Relaxed structures from a DFT study of SF6 adsorbed on hydroxylated monoclinic HfO2(-111), with 2.3 terminal OH and 2.3 bridging OH per nm²

They can include metastable forms and reference structures, such as a clean host or a free molecule. Learned potentials proposed many of the starting structures, and made any amorphous part.

A slab (F6H12Hf36O78S), relaxed in r2SCAN+rVV10 with the first 45 atoms held:
133
Lattice="11.8704 0 0 -4.9449 11.0328 0 0 0 32" pbc="T T F"
H 5.751 0.775 5.004
H 0.148 4.439 5
H 6.411 8.122 5.001
O 6.536 0.742 5.556
O 0.933 4.409 5.553
O 7.196 8.091 5.554
H 7.313 2.317 5.789
H 1.708 5.995 5.787
H -3.897 9.674 5.787
O 7.827 3.063 6.194
O 2.221 6.74 6.193
O -3.384 10.418 6.194
O 10.59 0.437 6.717
O 4.985 4.115 6.717
O -0.62 7.793 6.717
O 4.18 0.523 6.891
O -1.425 4.201 6.891
O 4.84 7.878 6.891
O 1.743 1.992 7.309
Hf 9.5 2.307 7.263
O 8.008 5.67 7.308
Hf 3.895 5.984 7.263
O 2.403 9.348 7.307
Hf -1.71 9.662 7.263
Hf 6.26 0.164 7.485
O 8.253 0.694 7.528
Hf 3.756 2.563 7.468
Hf 0.655 3.841 7.484
O 2.648 4.372 7.528
Hf -1.849 6.241 7.467
Hf 6.92 7.519 7.484
O -2.957 8.05 7.527
Hf 4.416 9.918 7.467
Hf 0.508 0.409 7.787
Hf 6.774 4.087 7.787
Hf 1.168 7.764 7.787
O 5.817 2.115 8.188
O 0.213 5.793 8.187
O 6.478 9.47 8.187
O -0.555 2.245 8.378
O 5.71 5.923 8.378
O 0.104 9.6 8.378
O 8.502 3.201 8.729
O 2.897 6.879 8.728
O -2.708 10.556 8.728
O 3.713 2.78 9.443
O -1.897 6.464 9.426
O 4.354 10.133 9.436
O 6.628 0.169 9.807
O 1.018 3.818 9.799
O 7.271 7.518 9.774
O 0.202 0.307 9.947
O 0.866 7.657 9.938
O 6.467 3.968 9.95
Hf 5.495 1.98 10.3
Hf -0.108 5.651 10.29
Hf 6.149 9.335 10.287
Hf 5.996 5.963 10.536
Hf 0.394 9.644 10.541
O 4.22 0.416 10.566
Hf -0.282 2.287 10.596
O -1.385 4.094 10.556
O 4.875 7.761 10.59
O 9.612 1.68 10.695
Hf 8.52 3.515 10.738
O 4.027 5.335 10.709
O -1.569 9.05 10.704
Hf 2.905 7.154 10.754
Hf -2.703 10.864 10.757
Hf 8.366 0.112 11.017
Hf 2.748 3.779 11.004
Hf -2.846 7.492 10.964
O 8.034 5.506 11.312
O 1.759 1.797 11.374
O 2.423 9.132 11.354
O 1.621 5.618 11.51
O -3.974 9.318 11.493
O 7.242 1.963 11.581
O -1.051 6.671 11.835
O 5.185 10.312 11.847
O 4.534 2.9 11.896
O -0.285 2.596 12.617
O 6.001 6.26 12.556
O 0.429 10.027 12.571
O 8.869 3.608 12.837
O 3.19 7.176 12.918
O -2.376 10.887 12.92
O 2.429 3.67 13.102
O -3.156 7.375 13.054
O 3.039 10.985 13.127
Hf 1.43 1.704 13.519
Hf 7.759 5.404 13.461
Hf 2.16 9.032 13.486
Hf 7.691 2.028 13.749
Hf 4.515 3.224 13.842
O 6.505 3.824 13.83
O -0.041 5.071 13.824
Hf 1.956 5.587 13.825
Hf -1.103 6.9 13.792
O 6.288 8.712 13.767
Hf -3.601 9.295 13.806
Hf 5.162 10.509 13.812
O 0.26 0.078 13.98
Hf 5.01 7.124 14.04
O 0.904 7.459 14.011
O 5.745 1.439 14.148
O 9.712 1.449 14.139
Hf -0.582 10.856 14.052
Hf -1.375 3.475 14.188
O 4.073 5.228 14.427
O -1.515 8.966 14.435
O 3.272 1.666 14.548
O -2.359 5.447 14.571
O 3.918 8.952 14.567
O 0.384 2.693 15.145
O 6.695 6.358 15.1
O 1.025 9.934 15.148
O 8.622 3.064 15.441
H 7.214 7.109 15.492
H 0.899 3.429 15.554
O -3.869 8.671 15.73
H 0.731 9.177 15.668
O 1.727 5.043 15.77
H 8.189 3.815 15.861
H 2.542 4.991 16.275
H -3.065 8.623 16.255
F 5.608 10.602 16.358
F 8.396 0.07 16.72
F 9.996 1.32 17.623
F 4.34 9.3 17.658
S 4.688 10.833 17.653
F 5.937 10.546 18.558
F 8.738 0.018 18.924

A slab (F6H12Hf36O78S), relaxed in r2SCAN+rVV10 with the first 45 atoms held:
133
Lattice="11.8704 0 0 -4.9449 11.0328 0 0 0 32" pbc="T T F"
H 5.751 0.775 5.004
H 0.148 4.439 5
H 6.411 8.122 5.001
O 6.536 0.742 5.556
O 0.933 4.409 5.553
O 7.196 8.091 5.554
H 7.313 2.317 5.789
H 1.708 5.995 5.787
H -3.897 9.674 5.787
O 7.827 3.063 6.194
O 2.221 6.74 6.193
O -3.384 10.418 6.194
O 10.59 0.437 6.717
O 4.985 4.115 6.717
O -0.62 7.793 6.717
O 4.18 0.523 6.891
O -1.425 4.201 6.891
O 4.84 7.878 6.891
O 1.743 1.992 7.309
Hf 9.5 2.307 7.263
O 8.008 5.67 7.308
Hf 3.895 5.984 7.263
O 2.403 9.348 7.307
Hf -1.71 9.662 7.263
Hf 6.26 0.164 7.485
O 8.253 0.694 7.528
Hf 3.756 2.563 7.468
Hf 0.655 3.841 7.484
O 2.648 4.372 7.528
Hf -1.849 6.241 7.467
Hf 6.92 7.519 7.484
O -2.957 8.05 7.527
Hf 4.416 9.918 7.467
Hf 0.508 0.409 7.787
Hf 6.774 4.087 7.787
Hf 1.168 7.764 7.787
O 5.817 2.115 8.188
O 0.213 5.793 8.187
O 6.478 9.47 8.187
O -0.555 2.245 8.378
O 5.71 5.923 8.378
O 0.104 9.6 8.378
O 8.502 3.201 8.729
O 2.897 6.879 8.728
O -2.708 10.556 8.728
O 3.698 2.767 9.435
O -1.906 6.446 9.436
O 4.359 10.121 9.434
O 6.613 0.146 9.785
O 1.007 3.827 9.788
O 7.275 7.503 9.789
O 0.206 0.299 9.939
O 6.47 3.977 9.939
O 0.866 7.654 9.94
Hf 5.49 1.976 10.296
Hf -0.117 5.657 10.3
Hf 6.152 9.332 10.296
Hf -0.268 2.277 10.546
Hf 5.998 5.955 10.546
Hf 0.393 9.631 10.547
O 4.224 0.413 10.617
O -1.381 4.09 10.618
O 4.885 7.769 10.616
O 9.626 1.68 10.677
O 4.02 5.359 10.677
O -1.584 9.036 10.682
Hf 8.511 3.493 10.753
Hf 2.906 7.172 10.752
Hf -2.699 10.851 10.752
Hf 8.361 0.118 10.986
Hf 2.755 3.797 10.986
Hf -2.846 7.472 10.993
O 1.769 1.795 11.356
O 8.036 5.47 11.357
O 2.431 9.149 11.357
O 7.234 1.948 11.502
O 1.631 5.628 11.507
O -3.973 9.306 11.505
O 4.55 3.007 11.847
O 5.211 10.361 11.848
O -1.055 6.678 11.858
O -0.278 2.541 12.578
O 5.985 6.215 12.576
O 0.385 9.896 12.577
O 8.8 3.513 12.918
O 3.202 7.202 12.922
O -2.408 10.885 12.922
O 2.424 3.66 13.085
O -3.182 7.337 13.091
O 3.087 11.014 13.085
Hf 1.471 1.683 13.513
Hf 7.732 5.354 13.507
Hf 2.132 9.036 13.512
O 5.595 1.393 13.743
O 6.256 8.748 13.744
Hf 7.59 1.924 13.806
Hf 4.494 3.211 13.81
O -0.008 5.071 13.768
Hf 1.986 5.606 13.805
Hf -1.115 6.888 13.83
Hf -3.619 9.285 13.804
Hf 5.155 10.566 13.811
O 0.241 0.097 14.002
Hf -1.262 3.465 14.039
O 6.506 3.771 14.006
Hf 5.008 7.145 14.038
O 0.905 7.452 13.992
Hf -0.599 10.823 14.036
O 9.664 1.567 14.412
O 4.063 5.245 14.404
O -1.549 8.931 14.399
O 3.263 1.665 14.576
O -2.353 5.326 14.554
O 3.923 9.019 14.576
O 0.419 2.711 15.103
O 6.687 6.39 15.101
O 1.076 10.066 15.102
H 0.937 3.458 15.503
H 7.202 7.141 15.499
H 1.592 10.815 15.503
O 7.305 1.336 15.734
O 1.727 5.013 15.737
O 7.966 8.703 15.734
H 8.096 1.293 16.278
H 2.536 4.959 16.253
H -3.118 8.673 16.284
F -0.647 6.859 16.433
F -0.975 4.762 17.164
F -2.606 6.264 17.332
S -1.113 6.188 17.811
F 0.381 6.131 18.268
F -1.249 7.627 18.433
F -1.569 5.543 19.166

A slab (F6H12Hf36O78S), relaxed in r2SCAN+rVV10 with the first 45 atoms held:
133
Lattice="11.8704 0 0 -4.9449 11.0328 0 0 0 32" pbc="T T F"
H 5.751 0.775 5.004
H 0.148 4.439 5
H 6.411 8.122 5.001
O 6.536 0.742 5.556
O 0.933 4.409 5.553
O 7.196 8.091 5.554
H 7.313 2.317 5.789
H 1.708 5.995 5.787
H -3.897 9.674 5.787
O 7.827 3.063 6.194
O 2.221 6.74 6.193
O -3.384 10.418 6.194
O 10.59 0.437 6.717
O 4.985 4.115 6.717
O -0.62 7.793 6.717
O 4.18 0.523 6.891
O -1.425 4.201 6.891
O 4.84 7.878 6.891
O 1.743 1.992 7.309
Hf 9.5 2.307 7.263
O 8.008 5.67 7.308
Hf 3.895 5.984 7.263
O 2.403 9.348 7.307
Hf -1.71 9.662 7.263
Hf 6.26 0.164 7.485
O 8.253 0.694 7.528
Hf 3.756 2.563 7.468
Hf 0.655 3.841 7.484
O 2.648 4.372 7.528
Hf -1.849 6.241 7.467
Hf 6.92 7.519 7.484
O -2.957 8.05 7.527
Hf 4.416 9.918 7.467
Hf 0.508 0.409 7.787
Hf 6.774 4.087 7.787
Hf 1.168 7.764 7.787
O 5.817 2.115 8.188
O 0.213 5.793 8.187
O 6.478 9.47 8.187
O -0.555 2.245 8.378
O 5.71 5.923 8.378
O 0.104 9.6 8.378
O 8.502 3.201 8.729
O 2.897 6.879 8.728
O -2.708 10.556 8.728
O 3.698 2.767 9.435
O -1.905 6.447 9.436
O 4.36 10.122 9.434
O 6.613 0.147 9.785
O 1.007 3.827 9.788
O 7.276 7.503 9.789
O 0.206 0.299 9.939
O 6.471 3.977 9.939
O 0.866 7.655 9.94
Hf 5.491 1.977 10.296
Hf -0.116 5.657 10.3
Hf 6.152 9.332 10.296
Hf -0.267 2.278 10.546
Hf 5.998 5.955 10.546
Hf 0.393 9.632 10.547
O 4.225 0.413 10.617
O -1.381 4.091 10.618
O 4.885 7.769 10.616
O 9.627 1.681 10.678
O 4.02 5.36 10.677
O -1.583 9.037 10.682
Hf 8.511 3.493 10.753
Hf 2.907 7.173 10.752
Hf -2.699 10.851 10.752
Hf 8.361 0.118 10.986
Hf 2.755 3.797 10.986
Hf -2.846 7.472 10.993
O 1.769 1.795 11.356
O 8.036 5.47 11.357
O 2.432 9.149 11.357
O 7.235 1.948 11.502
O 1.631 5.629 11.506
O -3.972 9.307 11.505
O 4.55 3.007 11.847
O 5.211 10.361 11.848
O -1.055 6.678 11.858
O -0.277 2.542 12.578
O 5.986 6.216 12.576
O 0.386 9.898 12.576
O 8.8 3.514 12.918
O 3.203 7.203 12.922
O -2.408 10.886 12.921
O 2.425 3.66 13.084
O -3.181 7.337 13.091
O 3.088 11.015 13.085
Hf 1.472 1.684 13.513
Hf 7.733 5.355 13.508
Hf 2.132 9.037 13.512
O 5.596 1.393 13.743
O 6.257 8.749 13.743
Hf 7.59 1.925 13.806
Hf 4.495 3.212 13.81
O -0.007 5.072 13.768
Hf 1.987 5.607 13.804
Hf -1.114 6.889 13.83
Hf -3.618 9.286 13.803
Hf 5.155 10.567 13.811
O 0.241 0.099 14.002
Hf -1.261 3.466 14.039
O 6.507 3.772 14.006
Hf 5.009 7.146 14.038
O 0.906 7.453 13.99
Hf -0.599 10.824 14.035
O 9.665 1.568 14.412
O 4.064 5.246 14.404
O -1.548 8.932 14.398
O 3.264 1.666 14.575
O -2.352 5.327 14.556
O 3.924 9.02 14.576
O 0.42 2.712 15.103
O 6.688 6.392 15.101
O 1.077 10.067 15.101
H 0.938 3.459 15.503
H 7.203 7.142 15.499
H 1.592 10.816 15.503
O 7.306 1.336 15.734
O 1.728 5.016 15.736
O 7.966 8.706 15.734
H 8.096 1.293 16.278
H 2.537 4.962 16.252
H -3.119 8.677 16.284
F -0.626 6.886 16.422
F -0.946 4.8 17.187
F -2.578 6.3 17.343
S -1.082 6.235 17.814
F 0.414 6.189 18.261
F -1.217 7.684 18.413
F -1.528 5.61 19.181

A slab (F6H12Hf36O78S), relaxed in r2SCAN+rVV10 with the first 45 atoms held:
133
Lattice="11.8704 0 0 -4.9449 11.0328 0 0 0 32" pbc="T T F"
H 5.751 0.775 5.004
H 0.148 4.439 5
H 6.411 8.122 5.001
O 6.536 0.742 5.556
O 0.933 4.409 5.553
O 7.196 8.091 5.554
H 7.313 2.317 5.789
H 1.708 5.995 5.787
H -3.897 9.674 5.787
O 7.827 3.063 6.194
O 2.221 6.74 6.193
O -3.384 10.418 6.194
O 10.59 0.437 6.717
O 4.985 4.115 6.717
O -0.62 7.793 6.717
O 4.18 0.523 6.891
O -1.425 4.201 6.891
O 4.84 7.878 6.891
O 1.743 1.992 7.309
Hf 9.5 2.307 7.263
O 8.008 5.67 7.308
Hf 3.895 5.984 7.263
O 2.403 9.348 7.307
Hf -1.71 9.662 7.263
Hf 6.26 0.164 7.485
O 8.253 0.694 7.528
Hf 3.756 2.563 7.468
Hf 0.655 3.841 7.484
O 2.648 4.372 7.528
Hf -1.849 6.241 7.467
Hf 6.92 7.519 7.484
O -2.957 8.05 7.527
Hf 4.416 9.918 7.467
Hf 0.508 0.409 7.787
Hf 6.774 4.087 7.787
Hf 1.168 7.764 7.787
O 5.817 2.115 8.188
O 0.213 5.793 8.187
O 6.478 9.47 8.187
O -0.555 2.245 8.378
O 5.71 5.923 8.378
O 0.104 9.6 8.378
O 8.502 3.201 8.729
O 2.897 6.879 8.728
O -2.708 10.556 8.728
O 3.699 2.767 9.435
O -1.907 6.444 9.434
O 4.36 10.124 9.436
O 6.615 0.148 9.789
O 1.008 3.824 9.786
O 7.273 7.504 9.788
O 0.205 0.299 9.94
O 6.471 3.977 9.939
O 0.865 7.655 9.938
Hf 5.492 1.977 10.297
Hf -0.115 5.654 10.296
Hf 6.149 9.334 10.3
Hf -0.267 2.276 10.547
Hf 5.998 5.955 10.546
Hf 0.393 9.632 10.546
O 4.225 0.413 10.616
O -1.381 4.091 10.617
O 4.884 7.768 10.618
O 9.627 1.681 10.682
O 4.021 5.358 10.677
O -1.585 9.037 10.678
Hf 8.511 3.496 10.752
Hf 2.906 7.171 10.752
Hf -2.699 10.85 10.752
Hf 8.364 0.117 10.993
Hf 2.755 3.796 10.986
Hf -2.85 7.474 10.986
O 1.771 1.794 11.357
O 8.034 5.473 11.356
O 2.43 9.148 11.357
O 7.238 1.951 11.506
O 1.629 5.626 11.502
O -3.974 9.306 11.506
O 4.551 3.006 11.848
O -1.055 6.684 11.847
O 5.21 10.356 11.858
O -0.275 2.541 12.577
O 5.988 6.218 12.578
O 0.38 9.893 12.576
O 8.802 3.53 12.922
O 3.195 7.191 12.918
O -2.403 10.88 12.922
O 2.427 3.66 13.085
O -3.18 7.337 13.084
O 3.084 11.014 13.09
Hf 1.472 1.681 13.512
Hf 7.736 5.361 13.513
Hf 2.127 9.032 13.507
O 5.596 1.393 13.744
O -0.01 5.07 13.743
Hf 7.591 1.93 13.804
Hf 4.495 3.211 13.812
Hf 1.984 5.603 13.806
Hf -1.111 6.889 13.81
O 6.257 8.749 13.767
Hf -3.619 9.284 13.804
Hf 5.151 10.566 13.83
O 0.245 0.097 13.992
Hf -1.259 3.468 14.036
O 6.506 3.775 14.002
Hf 5.004 7.143 14.038
O 0.901 7.449 14.006
Hf -0.597 10.823 14.038
O 9.662 1.576 14.398
O 4.059 5.245 14.412
O -1.542 8.923 14.404
O 3.263 1.664 14.576
O -2.342 5.343 14.575
O 3.912 9.004 14.554
O 0.416 2.711 15.102
O 6.684 6.389 15.103
O 1.082 10.068 15.101
H 0.932 3.46 15.503
H 7.202 7.136 15.502
H 1.597 10.819 15.499
O 7.306 1.348 15.734
O 1.7 5.014 15.734
O -3.878 8.691 15.736
H 8.092 1.319 16.284
H 2.49 4.972 16.278
H -3.069 8.637 16.252
F 5.624 10.543 16.431
F 5.294 8.448 17.168
F 3.666 9.952 17.335
S 5.16 9.876 17.812
F 6.654 9.819 18.266
F 9.971 0.284 18.429
F 4.705 9.235 19.169
